Relaxed structures: amorphous SiO2/HfO2 with an oxide layer of 75% Nd and 25% Ga

Each slab has the added oxide between SiO2 below and HfO2 above. Learned potentials melted, quenched and relaxed it. DFT then relaxed only its middle, for up to 12 steps.

A slab (Ga2Hf24Nd6O108Si24), relaxed in r2SCAN:
164
Lattice="10.5 0 0 0 10.5 0 0 0 29" pbc="T T F"
O 5.676 0.878 5.003
O 5.989 3.707 5.135
O 4.788 8.552 5.219
O 7.83 5.786 5.41
O 5.156 6.067 5.765
Si 5.198 10.013 5.822
Si 5.959 2.256 5.885
Si 6.423 5.077 5.911
O -0.001 6.681 5.858
O 2.629 6.923 5.897
Si 4.192 7.309 6.125
O 2.158 2.069 6.279
O 1.403 4.589 6.274
Si 8.938 6.659 6.265
O 8.448 8.192 6.258
O 8.978 0.225 6.493
O 7.445 2.252 6.508
O 3.774 10.405 6.491
Si 1.363 6.176 6.598
O 10.113 2.678 6.801
O 6.44 9.789 6.843
O 4.737 2.256 6.985
Si 1.163 3.161 6.961
Si 3.377 1.341 7.075
Si 8.837 1.728 7.105
Si 8.029 9.513 7.051
O 6.666 4.734 7.505
O 4.245 7.67 7.722
O 8.926 6.031 7.776
O 1.363 6.406 8.225
O 6.693 7.176 8.346
O 1.645 3.34 8.516
Si 7.486 5.762 8.459
O 2.813 1.052 8.572
O 8.643 1.626 8.713
O 8.263 9.516 8.661
Si 5.213 7.354 8.963
Si 2.463 2.358 9.498
O 4.838 5.85 9.509
Si 8.519 0.308 9.704
Si 1.123 6.161 9.795
O 3.801 3.248 9.869
O 7.759 5.07 9.903
O 5.021 8.526 10.026
O 10.325 5.311 10.121
Si 3.899 4.807 10.304
O 2.413 5.388 10.379
O 1.427 1.995 10.637
O 9.833 0.479 10.68
O 1.055 7.538 10.658
O 7.324 0.222 10.82
Si 9.056 4.666 10.876
O 9.433 3.082 11.007
Si 10.47 1.857 11.341
Si 4.519 8.616 11.56
O 2.952 9.025 11.749
O 4.436 4.794 11.858
Si 1.663 7.997 12.082
O 4.759 7.156 12.189
O 8.729 5.284 12.308
O 5.391 9.737 12.291
Si 6.993 10.068 12.283
O 3.425 1.73 12.384
O 7.858 8.736 12.655
O 0.36 1.828 12.922
O 2.351 6.764 12.903
Ga 4.149 3.181 12.991
O 0.718 8.87 13.017
Si 3.735 5.881 13.07
Nd 7.046 6.5 13.155
O 7.176 0.597 13.54
Nd 2.223 0.28 13.593
O 5.8 3.38 13.684
O 2.928 4.468 13.672
O 4.889 6.084 14.267
Nd 0.837 3.569 14.489
Nd 9.28 9.167 14.558
O 4.768 0.595 14.992
Si 6.423 0.58 15.036
O 7.911 7.341 15.036
O 0.4 0.134 15.178
Si 6.229 3.496 15.231
O 2.31 1.899 15.273
O 7.274 4.713 15.341
O 10.203 5.429 15.437
O 6.774 2.038 15.754
O 7.186 9.927 15.846
O 2.755 5.952 16.064
O 4.893 3.712 16.213
Hf 4.603 6.365 16.223
Hf 8.506 5.983 16.347
O 0.303 7.962 16.35
Hf 4.009 1.861 16.49
Ga 1.052 6.292 16.452
O 10.354 2.813 16.569
O 4.513 8.302 16.611
Hf 0.753 1.041 16.852
O 6.047 6.163 17.616
O 2.468 1.994 17.722
O 9.576 10.345 17.742
O 4.811 0.553 17.856
O 0.979 5.09 17.906
O 8.734 7.521 17.869
Nd 6.771 8.816 17.975
O 1.745 10.094 17.954
O 8.651 4.952 18.067
Hf 0.182 8.625 18.349
Hf 3.545 9.087 18.273
Hf 10.001 3.537 18.458
O 2.119 7.617 18.498
O 8.326 2.408 19.034
O 0.372 1.831 19.21
O 4.83 7.995 19.229
Hf 9.092 0.661 19.581
Hf 1.684 5.943 19.601
Hf 2.321 1.215 19.706
Nd 5.847 1.853 19.708
Hf 5.508 6.151 19.661
Hf 8.664 6.238 19.681
O 10.486 7.177 19.771
O 7.223 10.347 19.802
O 3.616 5.33 19.91
O 7.145 7.414 19.951
O 3.724 2.435 20.061
O 7.007 4.784 20.148
O 0.062 9.828 20.128
O 3.437 10.077 20.081
O 0.051 4.615 20.152
O 1.864 0.733 21.76
O 5.364 0.737 21.761
O 8.857 0.738 21.761
O 1.865 5.983 21.759
O 5.363 5.986 21.759
O 8.856 5.987 21.76
O 1.869 3.457 21.951
O 5.369 3.46 21.957
O 8.868 3.462 21.957
O 1.87 8.708 21.952
O 5.37 8.71 21.957
O 8.867 8.712 21.957
Hf 0.119 4.574 22.243
Hf 3.619 4.575 22.244
Hf 7.117 4.577 22.246
Hf 0.119 9.824 22.244
Hf 3.62 9.824 22.245
Hf 7.118 9.827 22.248
Hf 1.869 1.988 23.343
Hf 5.369 1.989 23.346
Hf 8.868 1.991 23.346
Hf 1.869 7.237 23.342
Hf 5.369 7.237 23.345
Hf 8.868 7.24 23.345
O 0.115 0.695 23.713
O 3.619 0.695 23.716
O 7.114 0.698 23.721
O 0.115 5.945 23.711
O 3.618 5.944 23.715
O 7.114 5.947 23.718
O 0.121 3.136 23.77
O 3.617 3.136 23.77
O 7.12 3.139 23.772
O 0.121 8.385 23.769
O 3.618 8.386 23.771
O 7.12 8.389 23.773

A slab (Ga2Hf24Nd6O108Si24), relaxed in r2SCAN:
164
Lattice="10.5 0 0 0 10.5 0 0 0 29" pbc="T T F"
O 1.223 1.496 5.237
O 0.797 4.043 5.229
O 8.543 4.627 5.205
O 10.306 6.548 5.227
O 3.434 2.932 5.521
O 5.775 4.204 5.466
O 0.224 9.252 5.565
Si 10.056 5 5.71
Si 1.808 2.898 5.845
Si 1.114 0.074 6.018
Si 7.151 4.893 6.029
O 6.842 6.506 6.061
O 2.092 7.518 6.058
Si 0.482 7.724 6.11
O 2.669 10.062 6.071
Si 4.738 3.371 6.423
O 4.549 8.046 6.367
Si 3.081 8.616 6.705
Si 5.918 7.465 6.998
O 5.706 2.26 7.194
O 10.038 4.964 7.341
O 0.391 0.531 7.386
O 1.788 3.089 7.483
O 7.397 4.171 7.476
O 6.677 8.809 7.48
O 8.363 1.619 7.571
O 4.088 4.281 7.62
O 0.072 7.45 7.685
Si 7.131 2.637 7.961
Si 9.507 0.617 8.193
O 1.87 5.605 8.345
O 5.611 6.534 8.291
O 2.691 8.867 8.271
O 8.942 9.605 8.298
Si 2.647 4.184 8.355
Si 0.286 5.98 8.366
Si 7.537 9.067 8.826
O 9.969 1.169 9.618
O 7.027 2.681 9.564
O 6.863 10.247 9.687
O 10.133 6.038 9.814
Si 6.166 6.69 9.811
O 7.43 7.745 9.757
Si 2.897 9.325 9.793
O 2.025 0.166 9.912
O 2.835 3.824 9.936
O 4.419 9.714 10.09
O 6.801 5.319 10.319
Si 0.741 0.875 10.559
O 4.994 7.175 10.825
Si 5.706 10.337 10.806
O 2.557 8.176 10.944
O 5.406 1.387 11.14
Si 6.809 2.224 11.099
O 1.09 2.322 11.12
Si 2.04 3.606 11.34
Si 10.2 5.792 11.402
O 7.937 1.238 11.608
O 0.972 4.823 11.689
O 0.25 10.339 11.69
O 8.934 4.848 11.846
Si 7.288 4.964 11.828
Si 3.766 7.404 11.863
O 6.657 3.491 12.108
O 6.161 9.574 12.184
O 10.216 7.119 12.31
Ga 9.189 0.43 12.536
O 2.739 3.366 12.748
O 3.282 6.173 12.705
O 6.821 6.034 12.886
O 3.948 8.655 13.003
Nd 1.185 8.803 13.361
O 9.925 1.769 13.548
Si 5.313 9.389 13.573
O 9.309 9.549 13.752
Nd 8.365 7.37 13.877
Nd 0.366 3.762 14.056
Nd 4.042 4.464 14.303
O 5.04 0.214 14.41
O 6.194 8.347 14.523
O 9.62 5.576 14.786
O 1.127 10.374 15.045
Hf 9.785 0.794 15.309
O 5.278 6.003 15.347
O 7.752 0.818 15.371
O 1.345 7.603 15.394
O 2.076 4.182 15.606
Si 5.499 7.478 15.802
O 10.073 2.661 15.947
O 5.055 2.904 15.918
Hf 5.938 1.067 16.033
Ga 10.436 6.661 16.012
O 9.061 7.955 16.154
O 4.271 8.439 16.254
Nd 1.919 9.252 16.924
O 6.447 7.597 17.169
O 10.07 0.135 17.404
O 4.241 0.292 17.461
O 6.851 2.265 17.544
O 0.113 5.488 17.483
Nd 8.851 3.66 17.603
Hf 1.891 4.155 17.579
O 6.862 4.917 17.703
O 3.679 5.247 17.665
O 6.93 10.131 17.724
Hf 8.79 9.01 17.828
Hf 5.242 3.677 17.895
Hf 5.13 8.948 18.139
O 3.248 2.791 18.188
O 0.274 8.16 18.292
O 0.588 2.844 18.472
O 3.217 8.191 18.62
O 8.505 7.539 19.142
Hf 7.048 1.108 19.245
Hf 10.429 1.123 19.218
Hf 3.679 1.154 19.231
Hf 6.965 6.229 19.186
Hf 3.655 6.399 19.308
Hf 10.366 6.483 19.288
O 8.706 2.232 19.379
O 1.812 0.255 19.516
O 5.365 2.333 19.489
O 1.754 5.441 19.584
O 5.443 7.52 19.55
O 5.249 5.002 19.732
O 8.819 5.121 19.682
O 8.792 10.223 19.697
O 5.255 10.281 19.77
O 0.023 1.001 21.375
O 3.53 0.997 21.369
O 7.035 0.997 21.369
O 0.033 6.253 21.383
O 3.539 6.252 21.375
O 7.034 6.25 21.378
O 0.03 3.727 21.573
O 3.534 3.724 21.56
O 7.033 3.723 21.569
O 0.028 8.972 21.575
O 3.529 8.972 21.568
O 7.033 8.969 21.571
Hf 1.784 4.843 21.859
Hf 5.284 4.841 21.857
Hf 8.781 4.842 21.865
Hf 1.779 10.089 21.858
Hf 5.282 10.086 21.852
Hf 8.779 10.089 21.859
Hf 7.03 2.25 22.956
Hf 0.029 2.254 22.959
Hf 3.531 2.254 22.951
Hf 0.03 7.505 22.969
Hf 3.532 7.503 22.962
Hf 7.031 7.502 22.965
O 1.779 0.962 23.326
O 5.282 0.958 23.321
O 8.777 0.959 23.332
O 1.79 6.211 23.334
O 5.282 6.208 23.335
O 8.78 6.21 23.34
O 1.784 3.402 23.381
O 5.278 3.4 23.382
O 8.779 3.401 23.389
O 1.78 8.654 23.389
O 5.281 8.652 23.385
O 8.779 8.653 23.393

A slab (Ga2Hf24Nd6O108Si24), relaxed in r2SCAN:
164
Lattice="10.5 0 0 0 10.5 0 0 0 29" pbc="T T F"
O 5.078 5.465 5.114
O 4.267 8.167 5.061
O 4.216 2.88 5.189
O 3.462 0.288 5.303
O 9.48 2.924 5.501
O 1.594 2.156 5.583
O 6.843 3.628 5.553
Si 5.203 6.975 5.74
O 1.657 8.867 5.7
Si 5.261 3.991 5.814
O 6.788 7.422 5.842
Si 3.259 9.254 5.811
O 10.28 0.239 5.936
Si 3.172 1.799 5.86
O 8.656 5.58 6.023
Si 0.085 1.847 6.132
Si 8.335 3.964 6.128
O 9.494 8.159 6.072
Si 0.212 9.227 6.423
Si 8.275 7.118 6.504
O 4.516 6.729 7.179
O 4.916 3.97 7.426
O 3.715 9.208 7.381
O 3.427 1.845 7.471
O 0.013 2.103 7.734
O 8.313 3.641 7.708
O 0.502 9.185 8.041
O 8.092 7.309 8.124
Si 3.869 7.798 8.179
Si 4.4 2.756 8.399
Si 9.313 2.744 8.602
O 2.362 7.375 8.607
O 5.733 1.923 8.794
O 8.357 1.527 9.158
Si 1.091 8.232 9.189
O 4.742 8.046 9.523
O 6.456 10.127 9.531
Si 8.731 7.079 9.614
O 10.346 7.29 9.617
Si 6.853 1.207 9.655
O 3.768 3.207 9.79
O 9.993 3.508 9.855
O 8.474 5.576 10.136
Si 5.228 9.417 10.284
O 1.632 9.155 10.375
O 3.953 10.342 10.583
O 8.011 8.016 10.72
Si 9.281 4.469 10.967
O 6.678 1.634 11.202
Si 4.156 4.015 11.154
O 5.324 5.066 11.197
Si 2.461 10.244 11.256
O 1.775 1.136 11.381
O 2.812 4.842 11.496
O 5.705 8.836 11.719
O 8.285 3.574 11.836
O 10.489 5.069 11.869
Si 7.144 8.103 12.094
Nd 4.064 6.721 12.256
Si 7.654 2.197 12.373
O 1.278 7.348 12.415
O 4.258 2.903 12.461
Nd 1.599 3.033 12.526
O 8.668 0.996 12.7
O 2.601 9.459 12.743
O 6.59 6.793 12.795
Si 0.601 5.999 13.088
O 7.919 9.029 13.145
O 10.474 9.654 13.153
Si 1.261 8.704 13.359
O 6.701 2.536 13.646
Si 8.991 10.175 13.561
O 10.23 2.923 13.7
O 1.791 5.236 13.834
Si 5.115 2.915 13.87
O 10.005 6.496 14.122
O 4.085 7.025 14.517
O 5.068 4.341 14.619
O 1.423 8.248 14.902
O 4.682 1.788 14.98
O 2.267 2.951 15.005
Nd 6.386 6.374 15.014
O 8.796 10.366 15.158
Ga 0.422 3.184 15.278
Nd 3.082 5.122 15.795
O 1.919 0.329 15.918
O 8.416 7.17 15.867
O 6.022 8.614 15.898
Nd 3.578 8.77 16.04
Hf 10.463 7.022 16.06
Ga 3.13 1.737 16.161
O 0.359 4.821 16.225
Hf 7.86 8.996 16.476
Nd 6.324 1.952 16.838
O 10.244 2.298 16.779
O 5.127 5.97 16.954
O 10.023 8.897 16.966
Hf 0.258 0.298 17.072
O 1.974 6.994 17.192
O 4.3 0.565 17.258
O 3.214 3.255 17.517
O 7.542 0.214 17.581
O 7.862 3.718 17.814
Hf 9.855 4.136 17.877
O 9.881 6.204 17.979
O 7.455 7.683 18.309
O 4.037 8.154 18.329
O 1.793 0 18.477
Hf 5.624 6.886 18.547
O 9.893 0.468 18.953
O 5.971 2.114 19.054
O 0.739 3.638 19.14
Hf 4.017 0.129 19.215
Hf 2.322 7.366 19.177
Hf 2.632 3.622 19.387
Hf 9.037 7.205 19.491
Hf 7.562 0.304 19.616
O 5.746 5.247 19.594
O 0.462 8.11 19.593
O 5.762 9.899 19.594
Hf 7.021 3.724 19.701
O 2.959 5.594 19.876
O 3.278 1.867 20.135
O 8.556 5.364 20.131
Hf 0.697 10.056 20.078
O 8.289 2.096 20.25
O 2.851 9.135 20.237
O 8.622 9.119 20.237
O 1.853 0.247 21.816
O 7.103 0.244 21.817
O 1.853 3.745 21.818
O 7.101 3.746 21.818
O 1.853 7.246 21.815
O 7.103 7.242 21.815
O 4.381 0.246 22.017
O 9.633 0.243 22.016
O 4.381 3.749 22.016
O 9.631 3.74 22.017
O 4.382 7.247 22.014
O 9.632 7.244 22.014
Hf 3.27 1.997 22.301
Hf 8.52 1.992 22.302
Hf 3.27 5.498 22.301
Hf 8.521 5.493 22.3
Hf 3.27 8.995 22.301
Hf 8.521 8.994 22.301
Hf 0.609 0.242 23.404
Hf 5.856 0.244 23.403
Hf 0.607 3.741 23.403
Hf 5.856 3.746 23.404
Hf 0.606 7.242 23.402
Hf 5.858 7.244 23.402
O 1.904 1.993 23.774
O 4.71 1.998 23.829
O 7.151 1.994 23.773
O 9.963 1.991 23.828
O 1.904 5.496 23.774
O 4.713 5.498 23.828
O 7.155 5.497 23.775
O 9.964 5.492 23.826
O 1.904 8.994 23.774
O 4.712 8.995 23.828
O 7.153 8.997 23.772
O 9.963 8.992 23.828

A slab (Ga2Hf24Nd6O108Si24), relaxed in r2SCAN:
164
Lattice="10.5 0 0 0 10.5 0 0 0 29" pbc="T T F"
O 6.141 0.869 5.106
O 4.824 8.987 5.227
O 6.362 3.542 5.333
O 5.346 5.989 5.285
O 8.602 1.873 5.393
O 3.577 0.885 5.727
Si 7.016 2.098 5.733
Si 4.957 0.007 5.835
O 0.947 1.643 5.867
O 10.083 3.88 5.856
O 9.335 6.486 5.917
Si 5.143 7.518 5.895
O 1.465 5.712 5.961
Si 9.977 2.309 6.202
Si 5.979 4.816 6.263
Si 10.425 5.354 6.413
O 6.708 7.78 6.375
Si 2.174 0.802 6.547
O 1.809 9.721 6.519
Si 7.979 6.825 6.793
O 3.753 7.246 6.758
O 7.331 5.355 6.982
Si 2.366 6.455 7.112
O 6.782 2.084 7.346
O 5.356 10.391 7.432
O 5.014 4.557 7.543
O 9.706 1.882 7.749
O 1.222 7.476 7.657
Si 1.21 9.049 7.867
O 10.347 5.186 8.028
O 2.41 1.189 8.143
O 8.545 7.534 8.113
O 10.334 9.829 8.142
Si 6.513 0.741 8.203
O 2.702 5.34 8.239
O 7.905 10.429 8.222
Si 9.359 0.531 8.583
Si 4.13 4.897 8.86
O 2.122 9.338 9.184
Si 2.48 0.374 9.544
Si 10.299 4.933 9.615
O 6.142 1.225 9.69
Si 8.774 7.302 9.705
O 4 3.59 9.787
O 4.588 6.17 9.762
O 0.127 3.407 10.006
O 8.887 5.686 10.043
O 9.24 0.873 10.162
O 3.852 0.273 10.339
O 10.246 7.871 10.262
O 7.462 8.02 10.376
O 1.415 1.133 10.454
O 0.953 5.651 10.506
Si 5.237 0.803 10.948
Si 0.941 2.527 11.114
Si 0.941 7.102 11.196
Si 4.085 6.489 11.284
Si 3.846 3.463 11.404
O 2.612 7.256 11.387
O 5.915 9.967 11.632
Si 6.545 8.447 11.667
Si 9.372 0.853 11.803
O 4.826 2.179 11.806
O 2.29 3.168 11.766
O 5.249 7.451 11.911
O 4.106 4.987 12.006
O 10.346 2.133 12.23
O 10.207 10.022 12.195
O 8.027 0.926 12.647
O 0.279 7.267 12.683
O 7.614 8.197 12.876
Ga 9.478 8.648 13.028
O 1.15 4.481 14.746
Nd 7.564 0.572 14.825
O 9.37 8.7 14.849
O 5.261 4.033 14.986
Nd 0.687 6.874 15.05
O 7.86 3.138 15.102
Nd 7.37 7.406 15.192
O 1.752 9.059 15.199
O 6.085 9.307 15.162
Nd 3.179 3.957 15.727
Ga 0.745 10.468 15.736
Nd 10.048 3.453 15.804
Nd 4.002 8.561 15.836
O 9.625 0.943 15.912
Si 6.453 3.403 15.858
O 1.988 1.398 16.018
O 9.215 5.912 16.009
O 5.943 1.809 16.127
O 2.602 6.392 16.109
O 5.449 6.718 16.077
O 6.685 4.358 17.245
O 4.053 10.267 17.639
O 0.612 4.943 17.72
O 0.578 10.217 17.712
O 7.518 10.161 17.677
O 3.904 2.377 17.811
O 3.916 4.983 17.806
O 7.55 7.262 17.791
O 0.531 7.513 17.758
O 0.383 2.32 17.872
Hf 5.807 0.974 18.015
Hf 2.308 1.056 18.018
O 7.657 2.12 17.974
Hf 5.64 6.181 17.983
Hf 9.408 6.276 17.988
O 3.963 7.586 18.003
Hf 9.274 0.887 18.146
Hf 2.262 6.241 18.152
O 9.064 4.691 19.188
Hf 7.391 3.546 19.337
Hf 7.502 8.78 19.288
Hf 0.56 8.868 19.343
Hf 0.48 3.615 19.383
Hf 3.975 3.648 19.392
Hf 4.044 8.976 19.424
O 2.293 10.039 19.521
O 5.804 10.002 19.533
O 2.232 4.766 19.645
O 5.762 4.759 19.591
O 9.276 9.943 19.553
O 5.704 2.185 19.727
O 2.2 2.239 19.771
O 2.183 7.501 19.822
O 5.801 7.476 19.752
O 9.295 7.451 19.759
O 9.306 2.204 19.86
O 0.498 3.358 21.47
O 3.991 3.36 21.468
O 7.499 3.357 21.467
O 0.496 8.607 21.465
O 3.991 8.609 21.465
O 7.499 8.607 21.463
O 0.501 0.831 21.66
O 3.999 0.835 21.659
O 7.501 0.832 21.661
O 0.502 6.079 21.661
O 3.999 6.083 21.66
O 7.501 6.081 21.655
Hf 5.752 7.199 21.947
Hf 9.252 7.198 21.948
Hf 5.751 1.949 21.951
Hf 9.251 1.949 21.953
Hf 2.249 1.952 21.953
Hf 2.249 7.2 21.952
Hf 7.502 4.615 23.048
Hf 3.999 9.866 23.049
Hf 7.5 9.862 23.048
Hf 0.501 4.614 23.054
Hf 3.999 4.617 23.052
Hf 0.5 9.862 23.05
O 2.249 3.324 23.425
O 5.749 3.325 23.419
O 9.251 3.322 23.423
O 2.247 8.574 23.421
O 5.75 8.573 23.415
O 9.249 8.57 23.418
O 2.251 0.515 23.479
O 5.75 0.513 23.478
O 9.251 0.512 23.48
O 2.252 5.766 23.481
O 5.753 5.765 23.475
O 9.249 5.764 23.477

A slab (Ga2Hf24Nd6O108Si24), relaxed in r2SCAN:
164
Lattice="10.5 0 0 0 10.5 0 0 0 29" pbc="T T F"
O 1.266 4.502 5.095
O 0.423 7.21 5.203
O 9.204 5.132 5.272
O 2.024 1.841 5.42
O 6.231 4.824 5.46
O 7.524 7.031 5.529
O 1.295 9.807 5.488
O 9.134 9.117 5.643
O 6.347 9.361 5.61
Si 0.225 5.643 5.659
O 3.734 3.728 5.804
Si 2.143 3.384 5.924
Si 7.704 5.474 5.866
Si 0.193 8.676 5.928
O 3.873 10.435 6.012
Si 7.675 8.526 6.09
Si 2.305 0.413 6.154
Si 4.957 4.532 6.488
Si 5.14 9.681 6.685
O 4.251 5.845 7.127
O 0.579 5.734 7.253
O 7.866 5.01 7.415
O 4.654 8.32 7.424
O 1.551 3.405 7.466
O 0.396 8.59 7.52
O 2.048 0.667 7.737
O 5.615 3.677 7.705
O 7.579 8.41 7.715
O 5.914 10.472 7.887
O 7.849 2.363 8.154
Si 7.139 3.821 8.234
Si 4.088 7.032 8.214
Si 1.022 4.642 8.378
O 2.556 7.418 8.564
Si 7.001 9.549 8.71
Si 1.189 8.236 8.868
O 8.266 0.001 9.149
O 10.293 3.972 9.207
Si 2.098 0.567 9.34
O 2.034 5.105 9.539
O 4.743 6.393 9.519
Si 8.098 1.554 9.564
O 7.156 4.396 9.733
O 0.095 7.33 9.664
O 1.607 9.552 9.754
O 1.04 1.629 9.866
O 3.498 0.919 10.057
O 6.397 8.861 10.059
Si 0.163 2.864 10.347
O 6.808 1.645 10.507
O 9.24 2.128 10.598
Si 4.578 6.334 11.125
Si 1.81 5.097 11.164
Si 7.358 5.068 11.178
O 8.714 5.975 11.203
Si 9.996 7.026 11.167
O 1.049 3.668 11.475
Si 4.035 1.036 11.613
O 6.043 5.906 11.62
O 4.36 7.885 11.557
Si 5.682 8.875 11.552
O 3.336 5.409 11.686
O 0.842 6.244 11.787
O 5.124 10.352 11.783
O 4.891 2.401 11.912
O 9.782 8.405 11.917
Si 6.53 2.3 11.97
O 7.251 3.775 12.171
O 2.869 0.788 12.675
O 6.641 8.486 12.774
Nd 1.532 9.164 13.013
O 7.104 1.512 13.235
Nd 8.349 9.943 13.301
O 2.739 7.841 14.243
O 10.228 9.257 14.375
Ga 3.16 1.298 14.699
O 3.425 3.034 14.687
O 8.947 4.111 14.769
O 5.63 5.373 14.79
Nd 6.884 3.429 14.921
O 1.952 10.436 14.907
Nd 3.301 5.242 15.164
Nd 6.354 7.469 15.207
O 7.816 9.301 15.321
Ga 9.732 5.146 15.937
O 4.226 0.371 15.987
O 8.586 6.752 15.986
Hf 2.85 8.947 15.987
Hf 9.565 8.635 16.148
O 1.014 5.516 16.268
O 4.297 7.437 16.334
O 7.302 2.184 16.705
O 1.12 8.227 16.655
O 3.72 4.837 17.312
O 9.335 10.003 17.658
O 9.465 4.909 17.825
O 6.508 7.673 17.755
O 6.457 5.079 17.926
O 3.149 9.577 17.95
Hf 4.371 0.761 18.007
O 6.292 0.002 18.059
Hf 8.092 1.125 18.076
Hf 4.763 6.41 18.1
Hf 0.948 6.536 18.083
O 9.691 7.554 18.07
O 2.389 1.665 18.202
O 10.113 1.991 18.185
Hf 8.017 6.416 18.348
O 2.825 6.859 18.614
O 4.935 2.532 18.907
Si 0.967 1.483 18.97
Nd 2.904 3.825 19.234
O 7.966 2.653 19.465
Hf 6.308 3.842 19.509
Hf 9.752 3.762 19.513
Hf 6.366 9.092 19.512
Hf 9.731 9.065 19.525
O 0.836 5.229 19.702
O 4.806 7.801 19.709
O 0.983 8.051 19.719
Hf 2.946 8.65 19.67
O 0.835 0.1 19.815
O 8.015 7.888 19.828
O 4.714 5.147 19.946
O 8.089 5.175 19.998
O 4.49 10.372 19.962
O 8.093 10.464 19.974
O 0.965 2.69 20.063
O 2.794 4.083 21.621
O 6.298 4.075 21.624
O 9.794 4.078 21.621
O 2.789 9.329 21.621
O 6.295 9.326 21.626
O 9.786 9.329 21.624
O 2.794 1.353 21.823
O 6.295 1.35 21.829
O 9.792 1.354 21.825
O 2.792 6.606 21.807
O 6.291 6.6 21.814
O 9.79 6.603 21.811
Hf 1.041 0.239 22.11
Hf 4.542 0.239 22.117
Hf 8.043 0.236 22.118
Hf 1.041 5.488 22.099
Hf 4.54 5.486 22.105
Hf 8.041 5.484 22.105
Hf 2.795 2.825 23.207
Hf 6.296 2.821 23.211
Hf 9.796 2.824 23.209
Hf 2.791 8.069 23.2
Hf 6.293 8.067 23.205
Hf 9.79 8.068 23.203
O 1.046 1.673 23.638
O 4.544 1.673 23.643
O 8.046 1.671 23.646
O 1.043 4.114 23.572
O 4.542 4.113 23.576
O 8.046 4.112 23.579
O 1.042 6.918 23.627
O 4.539 6.918 23.631
O 8.041 6.915 23.631
O 1.037 9.358 23.575
O 4.537 9.357 23.579
O 8.04 9.356 23.584

A slab (Ga2Hf24Nd6O108Si24), relaxed in r2SCAN:
164
Lattice="10.5 0 0 0 10.5 0 0 0 29" pbc="T T F"
O 4.432 2.27 5.044
O 1.666 3.479 5.16
O 6.175 0.134 5.329
O 9.395 3.806 5.388
O 7.003 2.709 5.461
O 8.606 9.774 5.713
Si 5.783 1.675 5.771
Si 3.135 2.977 5.777
O 7.207 5.324 6.004
O 6.801 7.912 5.986
O 0.163 8.031 6.035
Si 0.353 3.848 6.112
Si 7.929 3.869 6.114
Si 7.053 9.508 6.155
O 0.58 0.2 6.269
O 3.737 4.37 6.342
O 2.503 6.864 6.488
Si 10.016 9.482 6.452
O 0.433 5.36 6.729
O 2.725 1.775 6.782
Si 6.63 6.561 6.891
Si 0.928 6.899 6.941
Si 3.577 5.791 7.088
O 5.041 6.431 7.179
Si 1.262 1.297 7.272
O 0.365 2.667 7.259
O 5.627 1.62 7.405
O 8.175 3.65 7.701
O 6.676 9.743 7.728
O 9.646 9.429 8.02
O 7.392 6.573 8.335
Si 6.426 0.661 8.463
O 2.892 5.455 8.519
O 0.65 7.372 8.497
O 1.536 0.612 8.7
O 7.923 1.244 8.726
Si 8.248 2.839 9.066
Si 10.175 8.475 9.197
O 5.695 0.867 9.936
O 9.602 2.98 9.859
Si 7.749 6.828 9.902
O 6.969 3.166 10.039
O 8.88 7.974 9.976
Si 2.781 5.436 10.127
Si 1.878 10.306 10.095
O 3.01 9.177 10.313
O 0.442 9.437 10.257
O 4.352 5.422 10.514
O 6.346 7.285 10.541
O 1.923 4.236 10.817
O 8.377 5.655 10.826
O 2.119 6.779 10.755
Si 6.39 1.965 10.97
Nd 10.098 1.276 11.12
O 1.822 0.861 11.242
Si 5.232 6.471 11.367
Si 2.812 8.04 11.498
O 7.572 1.118 11.748
O 4.28 7.599 12.003
O 5.604 2.799 12.137
Si 1.233 4.13 12.307
Si 8.808 5.42 12.403
O 10.411 5.08 12.464
O 5.89 5.545 12.477
O 0.742 2.639 12.675
O 7.93 4.066 12.837
O 1.932 8.433 12.791
Si 6.299 4.059 12.956
O 7.73 9.383 13.169
Si 7.922 0.463 13.26
O 9.507 0.9 13.37
O 8.56 6.612 13.441
O 2.275 4.582 13.456
Ga 0.76 1.38 14.084
O 2.001 0.089 14.315
Si 2.27 9 14.307
O 7.066 1.169 14.425
O 5.79 4.066 14.483
O 3.915 8.893 14.47
Hf 8.068 8.21 14.792
Hf 3.597 4.149 14.918
O 3.7 6.071 15.317
O 6.504 6.708 15.437
Nd 5.08 0.225 15.459
O 3.85 2.192 15.458
O 9.126 4.252 15.517
Nd 0.565 5.593 15.517
Ga 4.743 7.511 15.482
O 1.427 8.218 15.471
O 9.234 9.847 15.57
O 0.5 2.069 15.698
Hf 7.337 4.846 15.895
O 6.622 9.09 15.893
Nd 8.788 1.739 16.07
O 9.394 7.263 16.083
O 2.18 4.07 16.236
O 6.771 3.129 16.712
Hf 10.341 8.882 16.925
O 4.234 8.439 17.063
Nd 2.402 2.044 17.249
O 0.888 0.184 17.682
O 7.707 5.565 17.736
O 1.326 6.012 17.702
O 4.682 0.739 17.775
Nd 6.634 7.654 17.887
O 7.755 1.161 18.039
O 4.634 6.193 18.087
Hf 2.908 7.359 18.198
Hf 5.982 2.293 18.348
O 8.754 8.97 18.291
O 4.181 3.348 18.569
O 0.97 8.298 18.609
O 9.938 3.978 19.137
Hf 0.761 5.372 19.498
O 6.272 9.161 19.498
Hf 8.037 10.359 19.501
O 6.543 3.737 19.616
Hf 8.16 4.938 19.576
Hf 4.765 4.973 19.588
O 3.151 8.819 19.584
Hf 1.206 10.081 19.564
Hf 4.572 10.21 19.575
O 2.757 0.904 19.93
O 2.81 6.005 19.957
O 9.891 0.55 20.057
O 6.184 1.1 20.077
O 6.442 6.235 20.062
O 9.688 6.38 20.064
O 1.064 5.03 21.695
O 4.563 5.033 21.693
O 8.072 5.031 21.695
O 1.065 10.28 21.694
O 4.566 10.284 21.694
O 8.072 10.28 21.695
O 1.064 2.308 21.89
O 4.561 2.311 21.887
O 8.062 2.308 21.892
O 1.061 7.558 21.894
O 4.561 7.56 21.89
O 8.058 7.557 21.893
Hf 2.812 1.197 22.177
Hf 6.311 1.198 22.179
Hf 9.813 1.195 22.178
Hf 2.81 6.447 22.179
Hf 6.309 6.447 22.18
Hf 9.81 6.445 22.18
Hf 1.064 3.782 23.279
Hf 4.562 3.783 23.278
Hf 8.065 3.782 23.279
Hf 1.062 9.033 23.28
Hf 4.561 9.033 23.279
Hf 8.062 9.031 23.279
O 6.313 5.076 23.649
O 6.314 10.327 23.649
O 2.814 2.636 23.704
O 6.31 2.637 23.703
O 9.813 2.636 23.701
O 2.812 5.078 23.652
O 9.814 5.076 23.654
O 2.812 7.887 23.705
O 6.307 7.886 23.707
O 9.809 7.885 23.704
O 2.811 10.327 23.65
O 9.814 10.325 23.652
